Relaxed structures from a DFT study of P on N's site at the coherent twin boundary on (111) in BN (F-43m)

They can include metastable forms and reference structures, such as a clean host or a free molecule. Learned potentials proposed many of the starting structures, and made any amorphous part.

A guest at one site (B192N191P), relaxed in r2SCAN:
384
Lattice="7.6573 -4.4209 0 0 8.8419 0 0 0 33.382" pbc="T T T"
N 3.828 -2.211 1.534
N 6.381 -2.211 1.534
N 0 0 1.534
N 2.552 0 1.534
N 5.104 0 1.534
N 1.276 2.21 1.534
N 3.828 2.21 1.534
N 6.381 2.21 1.534
N 0 4.42 1.534
N 2.552 4.421 1.534
N 5.104 4.421 1.534
N 1.276 6.631 1.534
B 5.104 -2.947 2.053
B 1.276 -0.737 2.053
B 3.828 -0.737 2.053
B 6.381 -0.737 2.053
B 0 1.473 2.053
B 2.552 1.474 2.053
B 5.105 1.473 2.053
B 1.276 3.684 2.053
B 3.828 3.684 2.053
B 6.381 3.684 2.053
B 0 5.894 2.053
B 2.552 5.894 2.053
N 5.104 -2.947 3.614
N 1.276 -0.737 3.614
N 3.828 -0.737 3.614
N 6.38 -0.737 3.614
N 0 1.474 3.614
N 2.553 1.474 3.614
N 5.105 1.473 3.614
N 1.276 3.683 3.614
N 3.829 3.684 3.614
N 6.381 3.684 3.614
N 0 5.894 3.614
N 2.552 5.894 3.614
B 6.38 -3.684 4.134
B 2.552 -1.474 4.134
B 5.103 -1.473 4.133
B 1.276 0.737 4.134
B 3.829 0.737 4.133
B 6.381 0.735 4.133
B 0 2.947 4.134
B 2.553 2.948 4.133
B 5.104 2.947 4.134
B 1.276 5.156 4.133
B 3.827 5.158 4.133
B 0 7.367 4.134
N 6.379 -3.683 5.693
N 2.552 -1.474 5.695
N 5.102 -1.473 5.695
N 1.278 0.738 5.693
N 3.83 0.738 5.695
N 6.381 0.734 5.695
N 0 2.947 5.695
N 2.554 2.948 5.695
N 5.104 2.947 5.695
N 1.276 5.155 5.695
N 3.826 5.159 5.695
N 0 7.366 5.693
B 3.827 -2.21 6.216
B 6.377 -2.209 6.212
B 0 0 6.211
B 2.556 0.002 6.212
B 5.104 0 6.216
B 1.279 2.212 6.212
B 3.829 2.211 6.216
B 6.381 2.206 6.212
B 0 4.42 6.216
B 2.552 4.421 6.216
B 5.101 4.423 6.212
B 1.276 6.627 6.212
N 3.828 -2.211 7.781
N 6.376 -2.205 7.77
N 0 0 7.766
N 2.559 0.001 7.77
N 5.104 0 7.78
N 1.281 2.216 7.77
N 3.828 2.21 7.781
N 6.379 2.203 7.77
N 0 4.421 7.781
N 2.552 4.421 7.78
N 5.097 4.422 7.77
N 1.278 6.624 7.77
B 5.104 -2.947 8.303
B 1.294 -0.747 8.278
B 3.831 -0.737 8.305
B 6.379 -0.734 8.305
B 0 1.494 8.278
B 2.553 1.474 8.303
B 5.103 1.471 8.305
B 1.277 3.687 8.305
B 3.825 3.684 8.305
B 6.363 3.674 8.278
B 0 5.893 8.303
B 2.554 5.892 8.305
N 1.303 -0.752 9.834
N 0 1.504 9.834
N 6.354 3.668 9.834
N 5.102 -2.946 9.886
N 3.833 -0.737 9.885
N 6.378 -0.733 9.885
N 2.554 1.475 9.886
N 5.102 1.47 9.885
N 1.278 3.688 9.885
N 3.824 3.684 9.885
N 0 5.892 9.886
N 2.554 5.891 9.885
B 0 0 10.214
B 3.826 -2.209 10.415
B 6.373 -2.203 10.408
B 2.563 0.002 10.408
B 5.104 0 10.414
B 1.284 2.218 10.408
B 3.831 2.212 10.415
B 6.378 2.2 10.408
B 0 4.418 10.415
B 2.552 4.421 10.414
B 5.094 4.423 10.408
B 1.279 6.62 10.408
N 3.822 -2.207 11.984
N 6.345 -2.162 11.988
P 0 0 11.985
N 2.612 0.007 11.988
N 5.104 0 11.985
N 3.834 2.214 11.984
N 6.357 2.155 11.988
N 1.311 2.258 11.988
N 0 4.414 11.984
N 2.552 4.421 11.985
N 5.045 4.428 11.988
N 1.3 6.576 11.988
B 2.558 -1.477 12.513
B 5.087 -1.45 12.508
B 3.857 0.74 12.508
B 6.369 0.71 12.508
B 5.098 2.943 12.513
B 0 2.954 12.513
B 2.569 2.971 12.508
B 1.287 5.131 12.508
B 3.799 5.161 12.508
B 6.215 -3.589 12.579
B 1.441 0.832 12.579
B 0 7.177 12.579
N 6.344 -3.663 14.127
N 2.551 -1.473 14.079
N 5.096 -1.468 14.084
N 3.837 0.741 14.084
N 6.38 0.726 14.084
N 1.312 0.758 14.127
N 0 2.946 14.079
N 5.106 2.948 14.079
N 2.561 2.953 14.084
N 1.276 5.147 14.084
N 3.819 5.162 14.084
N 0 7.326 14.127
B 5.086 -2.937 14.631
B 1.283 -0.741 14.613
B 3.828 -0.732 14.605
B 6.377 -0.74 14.605
B 0 1.482 14.613
B 2.571 1.484 14.631
B 5.109 1.471 14.605
B 1.28 3.681 14.605
B 3.829 3.689 14.605
B 6.373 3.68 14.613
B 0 5.872 14.631
B 2.548 5.892 14.605
N 5.093 -2.941 16.184
N 1.278 -0.738 16.174
N 3.826 -0.735 16.17
N 6.38 -0.74 16.17
N 0 1.475 16.174
N 2.563 1.48 16.184
N 5.108 1.474 16.17
N 1.277 3.681 16.17
N 3.83 3.686 16.17
N 6.379 3.683 16.174
N 0 5.881 16.184
N 2.549 5.895 16.17
B 3.823 -2.207 16.697
B 6.378 -2.21 16.695
B 0 0 16.691
B 2.554 0.002 16.695
B 5.104 0 16.69
B 1.279 2.211 16.695
B 3.834 2.213 16.697
B 6.381 2.207 16.695
B 0 4.414 16.697
B 2.552 4.421 16.69
B 5.102 4.423 16.695
B 1.275 6.628 16.695
N 3.825 -2.209 18.256
N 6.38 -2.211 18.255
N 0 0 18.253
N 2.552 0 18.255
N 5.104 0 18.252
N 1.276 2.21 18.255
N 3.832 2.212 18.256
N 6.381 2.21 18.255
N 0 4.417 18.256
N 2.552 4.421 18.252
N 5.104 4.421 18.255
N 1.276 6.631 18.255
B 6.381 -3.684 18.774
B 2.551 -1.473 18.776
B 5.103 -1.473 18.774
B 1.276 0.737 18.774
B 3.829 0.737 18.774
B 6.381 0.736 18.774
B 0 2.946 18.776
B 2.553 2.948 18.774
B 5.105 2.948 18.776
B 1.276 5.156 18.774
B 3.827 5.158 18.774
B 0 7.368 18.774
N 6.381 -3.684 20.335
N 2.551 -1.474 20.336
N 5.104 -1.474 20.335
N 1.276 0.737 20.335
N 3.829 0.737 20.335
N 6.381 0.736 20.335
N 0 2.946 20.336
N 2.552 2.947 20.335
N 5.105 2.947 20.336
N 1.276 5.157 20.335
N 3.828 5.158 20.335
N 0 7.368 20.335
B 5.104 -2.947 20.854
B 1.276 -0.737 20.855
B 3.828 -0.737 20.855
B 6.381 -0.737 20.855
B 0 1.473 20.855
B 2.552 1.473 20.854
B 5.105 1.473 20.855
B 1.276 3.684 20.855
B 3.828 3.684 20.855
B 6.381 3.684 20.855
B 0 5.894 20.854
B 2.552 5.894 20.855
N 5.104 -2.947 22.415
N 1.276 -0.737 22.416
N 3.828 -0.737 22.416
N 6.381 -0.737 22.416
N 0 1.473 22.416
N 2.552 1.473 22.415
N 5.105 1.473 22.416
N 1.276 3.684 22.416
N 3.828 3.684 22.416
N 6.381 3.684 22.416
N 0 5.894 22.415
N 2.552 5.894 22.416
B 3.828 -2.211 22.935
B 6.381 -2.211 22.935
B 0 0 22.935
B 2.552 0 22.935
B 5.104 0 22.935
B 1.276 2.21 22.935
B 3.828 2.21 22.935
B 6.381 2.21 22.935
B 0 4.421 22.935
B 2.552 4.421 22.935
B 5.105 4.421 22.935
B 1.276 6.631 22.935
N 3.828 -2.211 24.495
N 6.381 -2.211 24.495
N 0 0 24.495
N 2.552 0 24.495
N 5.104 0 24.495
N 1.276 2.21 24.495
N 3.828 2.21 24.495
N 6.381 2.21 24.495
N 0 4.421 24.495
N 2.552 4.421 24.495
N 5.104 4.421 24.495
N 1.276 6.631 24.495
B 6.381 -3.684 25.019
B 2.552 -1.474 25.019
B 5.104 -1.474 25.019
B 1.276 0.737 25.019
B 3.828 0.737 25.019
B 6.381 0.737 25.019
B 0 2.947 25.019
B 2.552 2.947 25.019
B 5.104 2.947 25.019
B 1.276 5.158 25.019
B 3.828 5.158 25.019
B 0 7.368 25.019
N 6.381 -3.684 26.593
N 2.552 -1.474 26.592
N 5.104 -1.474 26.592
N 1.276 0.737 26.593
N 3.828 0.737 26.592
N 6.381 0.737 26.592
N 0 2.947 26.592
N 2.552 2.947 26.592
N 5.104 2.947 26.592
N 1.276 5.158 26.592
N 3.828 5.158 26.592
N 0 7.368 26.593
B 3.828 -2.211 27.115
B 6.381 -2.211 27.115
B 0 0 27.115
B 2.552 0 27.115
B 5.104 0 27.115
B 1.276 2.21 27.115
B 3.828 2.21 27.115
B 6.381 2.21 27.115
B 0 4.421 27.115
B 2.552 4.421 27.115
B 5.104 4.421 27.115
B 1.276 6.631 27.115
N 3.828 -2.211 28.675
N 6.381 -2.211 28.675
N 0 0 28.675
N 2.552 0 28.675
N 5.104 0 28.675
N 1.276 2.21 28.675
N 3.828 2.21 28.675
N 6.381 2.21 28.675
N 0 4.421 28.675
N 2.552 4.421 28.675
N 5.104 4.421 28.675
N 1.276 6.631 28.675
B 5.104 -2.948 29.194
B 1.276 -0.737 29.194
B 3.828 -0.737 29.194
B 6.381 -0.737 29.194
B 0 1.473 29.194
B 2.552 1.473 29.194
B 5.104 1.473 29.194
B 1.276 3.684 29.194
B 3.828 3.684 29.194
B 6.381 3.684 29.194
B 0 5.894 29.194
B 2.552 5.894 29.194
N 5.104 -2.948 30.755
N 1.276 -0.737 30.755
N 3.828 -0.737 30.755
N 6.381 -0.737 30.755
N 0 1.473 30.755
N 2.552 1.473 30.755
N 5.104 1.473 30.755
N 1.276 3.684 30.755
N 3.828 3.684 30.755
N 6.381 3.684 30.755
N 0 5.894 30.755
N 2.552 5.894 30.755
B 6.381 -3.684 31.275
B 2.552 -1.474 31.275
B 5.104 -1.474 31.275
B 1.276 0.737 31.275
B 3.828 0.737 31.275
B 6.381 0.737 31.275
B 0 2.947 31.275
B 2.552 2.947 31.275
B 5.104 2.947 31.275
B 1.276 5.158 31.275
B 3.828 5.158 31.275
B 0 7.368 31.275
N 6.381 -3.684 32.835
N 2.552 -1.474 32.835
N 5.104 -1.474 32.835
N 1.276 0.737 32.835
N 3.828 0.737 32.835
N 6.381 0.737 32.835
N 0 2.947 32.835
N 2.552 2.947 32.835
N 5.105 2.947 32.835
N 1.276 5.158 32.835
N 3.828 5.158 32.835
N 0 7.368 32.835
B 3.828 -2.211 33.355
B 6.381 -2.211 33.355
B 0 0 33.355
B 2.552 0 33.355
B 5.104 0 33.355
B 1.276 2.21 33.355
B 3.828 2.21 33.355
B 6.381 2.21 33.355
B 0 4.421 33.355
B 2.552 4.421 33.355
B 5.104 4.421 33.355
B 1.276 6.631 33.355

A guest at one site (B192N191P), relaxed in r2SCAN:
384
Lattice="7.6573 -4.4209 0 0 8.8419 0 0 0 33.382" pbc="T T T"
N 6.371 -2.204 1.514
N 2.556 -0.002 1.518
N 5.104 0.002 1.529
N 7.657 -0.002 1.529
N 1.277 2.214 1.518
N 3.84 2.216 1.514
N 6.384 2.21 1.529
N 2.554 4.419 1.529
N 5.106 4.423 1.529
N 7.654 4.419 1.518
N 1.277 6.619 1.514
N 3.827 6.631 1.529
B 5.102 -2.945 2.048
B 7.639 -2.937 2.023
B 3.829 -0.737 2.049
B 6.378 -0.735 2.048
B 2.571 1.484 2.023
B 5.109 1.476 2.048
B 1.277 3.683 2.049
B 3.833 3.686 2.048
B 6.382 3.684 2.049
B 0.001 5.89 2.048
B 2.553 5.89 2.048
B 1.277 8.083 2.023
N 7.63 -2.932 3.564
N 3.83 -0.738 3.619
N 6.378 -0.734 3.616
N 2.58 1.489 3.564
N 5.11 1.475 3.616
N 1.277 3.685 3.619
N 3.832 3.687 3.616
N 6.38 3.683 3.619
N 0 5.89 3.616
N 2.554 5.89 3.616
N 5.101 5.896 3.616
N 1.277 8.073 3.564
B 1.277 0.737 3.94
B 5.107 -1.475 4.144
B 7.654 -1.463 4.136
B 3.84 0.734 4.136
B 6.382 0.737 4.141
B 5.104 2.946 4.144
B 7.65 2.938 4.136
B 2.557 2.958 4.136
B 1.277 5.159 4.144
B 3.829 5.157 4.141
B 6.37 5.155 4.136
B 2.56 7.359 4.136
N 5.111 -1.477 5.714
N 7.633 -1.419 5.717
P 1.277 0.737 5.713
N 3.889 0.73 5.717
N 6.382 0.737 5.714
N 5.1 2.944 5.714
N 7.622 2.899 5.717
N 2.577 3.002 5.717
N 1.277 5.164 5.714
N 3.829 5.157 5.714
N 6.322 5.151 5.717
N 2.588 7.319 5.717
B 6.375 -2.207 6.242
B 5.134 -0.003 6.237
B 7.646 0.026 6.237
B 3.836 2.214 6.242
B 6.364 2.187 6.237
B 2.565 4.447 6.237
B 5.076 4.418 6.237
B 1.277 6.623 6.242
B 3.846 6.608 6.237
B 2.718 -0.096 6.306
B 1.277 2.401 6.307
B 7.492 4.325 6.307
N 3.838 -2.216 7.813
N 6.383 -2.211 7.809
N 5.115 -0.005 7.813
N 3.828 2.21 7.809
N 6.373 2.204 7.813
N 0 4.431 7.813
N 2.554 4.431 7.813
N 5.096 4.416 7.813
N 1.277 6.632 7.809
N 2.589 -0.021 7.854
N 1.277 2.252 7.854
N 7.621 4.4 7.854
B 7.651 -2.943 8.345
B 6.386 -0.734 8.338
B 2.56 1.477 8.345
B 5.105 1.468 8.338
B 7.653 1.476 8.338
B 3.824 3.687 8.338
B 2.557 5.897 8.338
B 5.105 5.889 8.338
B 1.277 8.097 8.345
B 3.848 -0.748 8.364
B 1.277 3.706 8.364
B 6.363 3.673 8.364
N 7.656 -2.947 9.918
N 3.84 -0.743 9.929
N 6.385 -0.737 9.916
N 2.554 1.474 9.919
N 5.103 1.47 9.916
N 7.656 1.477 9.916
N 1.277 3.696 9.929
N 3.826 3.684 9.916
N 6.371 3.678 9.929
N 2.554 5.897 9.916
N 5.107 5.891 9.916
N 1.277 8.103 9.918
B 3.833 -2.213 10.444
B 6.382 -2.211 10.44
B 2.556 -0.002 10.441
B 5.109 -0.002 10.444
B 1.277 2.213 10.441
B 3.829 2.21 10.44
B 6.378 2.208 10.444
B 0 4.425 10.444
B 2.553 4.425 10.444
B 5.101 4.419 10.444
B 7.655 4.419 10.441
B 1.277 6.632 10.44
N 6.381 -2.211 12.001
N 0 -0.001 12.001
N 2.553 -0.001 12.001
N 5.107 0 12.003
N 1.277 2.211 12.001
N 3.829 2.21 12.001
N 6.381 2.208 12.003
N -0.001 4.422 12.003
N 2.554 4.422 12.003
N 5.103 4.421 12.003
N 1.277 6.631 12.001
N 3.83 6.629 12.003
B 6.381 -3.684 12.521
B 2.553 -1.475 12.521
B 5.106 -1.474 12.522
B 1.277 0.737 12.52
B 3.83 0.737 12.521
B 6.381 0.737 12.524
B 0 2.948 12.521
B 2.553 2.948 12.521
B 5.105 2.947 12.522
B 1.277 5.158 12.522
B 3.829 5.158 12.524
B 0 7.367 12.521
N 6.381 -3.684 14.082
N 2.553 -1.474 14.082
N 5.105 -1.474 14.083
N 1.277 0.737 14.081
N 3.829 0.737 14.082
N 6.381 0.737 14.084
N 0 2.947 14.082
N 2.553 2.947 14.082
N 5.105 2.947 14.083
N 1.277 5.158 14.083
N 3.829 5.157 14.084
N 0 7.368 14.082
B 5.105 -2.948 14.603
B 1.277 -0.737 14.602
B 3.829 -0.737 14.602
B 6.382 -0.737 14.603
B 0 1.473 14.602
B 2.553 1.473 14.602
B 5.105 1.473 14.603
B 1.277 3.684 14.602
B 3.829 3.684 14.603
B 6.381 3.684 14.602
B 0 5.894 14.603
B 2.553 5.894 14.603
N 5.105 -2.948 16.163
N 1.277 -0.737 16.163
N 3.829 -0.737 16.163
N 6.382 -0.737 16.163
N 0 1.473 16.163
N 2.553 1.473 16.163
N 5.105 1.473 16.163
N 1.277 3.684 16.163
N 3.829 3.684 16.163
N 6.381 3.684 16.163
N 0 5.894 16.163
N 2.553 5.894 16.163
B 3.829 -2.211 16.683
B 6.382 -2.211 16.683
B 0 0 16.682
B 2.553 0 16.682
B 5.105 0 16.683
B 1.277 2.21 16.682
B 3.829 2.21 16.683
B 6.381 2.21 16.683
B 0 4.421 16.683
B 2.553 4.421 16.683
B 5.105 4.421 16.683
B 1.277 6.631 16.683
N 3.829 -2.211 18.243
N 6.382 -2.211 18.243
N 0 0 18.243
N 2.553 0 18.243
N 5.105 0 18.243
N 1.277 2.21 18.243
N 3.829 2.21 18.243
N 6.381 2.21 18.243
N 0 4.421 18.243
N 2.553 4.421 18.243
N 5.105 4.421 18.243
N 1.277 6.631 18.243
B 6.381 -3.684 18.763
B 2.553 -1.474 18.763
B 5.105 -1.474 18.763
B 1.277 0.737 18.763
B 3.829 0.737 18.763
B 6.381 0.737 18.763
B 0 2.947 18.763
B 2.553 2.947 18.763
B 5.105 2.947 18.763
B 1.277 5.158 18.763
B 3.829 5.158 18.763
B 0 7.368 18.763
N 6.381 -3.684 20.324
N 2.553 -1.474 20.324
N 5.105 -1.474 20.324
N 1.277 0.737 20.324
N 3.829 0.737 20.324
N 6.381 0.737 20.324
N 0 2.947 20.324
N 2.553 2.947 20.324
N 5.105 2.947 20.324
N 1.277 5.158 20.324
N 3.829 5.158 20.324
N 0 7.368 20.324
B 5.105 -2.948 20.843
B 1.277 -0.737 20.843
B 3.829 -0.737 20.843
B 6.381 -0.737 20.843
B 0 1.473 20.843
B 2.553 1.473 20.843
B 5.105 1.473 20.843
B 1.277 3.684 20.843
B 3.829 3.684 20.843
B 6.381 3.684 20.843
B 0 5.894 20.843
B 2.553 5.894 20.843
N 5.105 -2.948 22.404
N 1.277 -0.737 22.404
N 3.829 -0.737 22.404
N 6.381 -0.737 22.404
N 0 1.473 22.404
N 2.553 1.473 22.404
N 5.105 1.473 22.404
N 1.277 3.684 22.404
N 3.829 3.684 22.404
N 6.381 3.684 22.404
N 0 5.894 22.404
N 2.553 5.894 22.404
B 3.829 -2.211 22.924
B 6.381 -2.211 22.924
B 0 0 22.924
B 2.553 0 22.924
B 5.105 0 22.924
B 1.277 2.21 22.924
B 3.829 2.21 22.924
B 6.381 2.21 22.924
B 0 4.421 22.924
B 2.553 4.421 22.924
B 5.105 4.421 22.924
B 1.277 6.631 22.924
N 3.829 -2.211 24.484
N 6.381 -2.211 24.484
N 0 0 24.484
N 2.553 0 24.484
N 5.105 0 24.484
N 1.277 2.21 24.484
N 3.829 2.21 24.484
N 6.381 2.21 24.484
N 0 4.421 24.484
N 2.553 4.421 24.484
N 5.105 4.421 24.484
N 1.277 6.631 24.484
B 6.381 -3.684 25.008
B 2.553 -1.474 25.008
B 5.105 -1.474 25.008
B 1.277 0.737 25.008
B 3.829 0.737 25.008
B 6.381 0.737 25.008
B 0 2.947 25.008
B 2.553 2.947 25.008
B 5.105 2.947 25.008
B 1.277 5.158 25.008
B 3.829 5.158 25.008
B 0 7.368 25.008
N 6.382 -3.684 26.581
N 2.553 -1.474 26.581
N 5.105 -1.474 26.581
N 1.277 0.737 26.581
N 3.829 0.737 26.581
N 6.381 0.737 26.581
N 0 2.947 26.581
N 2.553 2.947 26.581
N 5.105 2.947 26.581
N 1.277 5.158 26.581
N 3.829 5.158 26.581
N 0 7.368 26.581
B 3.829 -2.211 27.104
B 6.381 -2.211 27.104
B 0.001 0 27.104
B 2.553 0 27.104
B 5.105 0 27.104
B 1.277 2.21 27.104
B 3.829 2.21 27.104
B 6.382 2.21 27.104
B 0 4.421 27.104
B 2.553 4.421 27.104
B 5.105 4.421 27.104
B 1.277 6.631 27.104
N 3.829 -2.211 28.663
N 6.381 -2.211 28.664
N 0.001 0 28.663
N 2.553 0 28.663
N 5.105 0 28.663
N 1.277 2.21 28.663
N 3.829 2.21 28.664
N 6.382 2.21 28.663
N 0 4.421 28.663
N 2.553 4.421 28.663
N 5.105 4.421 28.663
N 1.277 6.631 28.664
B 5.105 -2.947 29.183
B 1.277 -0.737 29.183
B 3.829 -0.737 29.183
B 6.381 -0.737 29.183
B 0 1.473 29.183
B 2.553 1.473 29.183
B 5.106 1.474 29.183
B 1.277 3.684 29.183
B 3.829 3.684 29.183
B 6.382 3.684 29.183
B 0 5.894 29.183
B 2.553 5.894 29.183
N 5.105 -2.947 30.744
N 1.277 -0.737 30.744
N 3.829 -0.737 30.743
N 6.381 -0.737 30.744
N 0 1.474 30.744
N 2.553 1.474 30.744
N 5.106 1.474 30.744
N 1.277 3.683 30.743
N 3.83 3.684 30.744
N 6.382 3.684 30.743
N 0 5.894 30.744
N 2.553 5.894 30.744
B 6.381 -3.684 31.263
B 2.553 -1.475 31.263
B 5.104 -1.473 31.263
B 1.277 0.737 31.264
B 3.83 0.737 31.263
B 6.382 0.737 31.265
B 0 2.947 31.263
B 2.553 2.947 31.263
B 5.107 2.948 31.263
B 1.277 5.155 31.263
B 3.829 5.158 31.265
B 0 7.367 31.263
N 6.38 -3.683 32.824
N 5.102 -1.472 32.823
N 7.656 -1.473 32.824
N 1.277 0.737 32.824
N 3.831 0.738 32.824
N 6.382 0.737 32.828
N 2.554 2.948 32.824
N 5.109 2.949 32.823
N 1.277 5.154 32.823
N 3.829 5.158 32.828
N 0.001 7.366 32.824
N 2.553 7.366 32.824
B 3.828 -2.21 33.346
B 6.376 -2.207 33.34
B 2.555 -0.001 33.342
B 5.104 0.001 33.346
B 1.277 2.212 33.342
B 3.835 2.214 33.34
B 6.383 2.21 33.346
B 0 4.419 33.346
B 2.553 4.419 33.346
B 5.106 4.422 33.346
B 7.656 4.42 33.342
B 1.277 6.625 33.34
